Relaxed crystal structures

HfGa2 (I41/amd), relaxed in PBE:
{"group": "I4_1/amd", "origin": 2, "cell": {"a": 4.066, "c": 25.627}, "sites": [["Hf", "8e", 0, 0.25, 0.2996], ["Ga", "8e", 0, 0.25, 0.1242], ["Ga", "8e", 0, 0.25, 0.7868]]}

HfPdGa (P-62c), relaxed in PBE:
{"group": "P-62c", "cell": {"a": 7.216, "c": 6.956}, "sites": [["Hf", "6h", 0.0224, 0.6134, 0.25], ["Ga", "6g", 0.2696, 0, 0], ["Pd", "4f", "1/3", "2/3", 0.5321], ["Pd", "2b", 0, 0, 0.25]]}

HfGa4 (I4/mmm), relaxed in PBE:
{"group": "I4/mmm", "cell": {"a": 4.029, "c": 22.007}, "sites": [["Hf", "4e", 0, 0, 0.0915], ["Ga", "4c", 0, 0.5, 0], ["Ga", "4e", 0, 0, 0.3998], ["Ga", "8g", 0, 0.5, 0.1922]]}

HfZn2Ga2 (Cmmm), relaxed in PBE:
{"group": "Cmmm", "cell": {"a": 4.01, "b": 20.474, "c": 4.012}, "sites": [["Hf", "4i", 0, 0.097, 0], ["Ga", "4j", 0, 0.3889, 0.5], ["Ga", "2b", 0.5, 0, 0], ["Ga", "2d", 0, 0, 0.5], ["Zn", "4i", 0, 0.2931, 0], ["Zn", "4j", 0, 0.2036, 0.5]]}

HfZnGa3 (P4/mmm), relaxed in PBE:
{"group": "P4/mmm", "cell": {"a": 4.096, "c": 10.48}, "sites": [["Hf", "2g", 0, 0, 0.315], ["Ga", "2e", 0, 0.5, 0.5], ["Zn", "2h", 0.5, 0.5, 0.3004], ["Ga", "4i", 0, 0.5, 0.1195]]}

HfGa3 (Pm-3m), relaxed in PBE:
{"group": "Pm-3m", "cell": {"a": 4.109}, "sites": [["Hf", "1a", 0, 0, 0], ["Ga", "3c", 0, 0.5, 0.5]]}
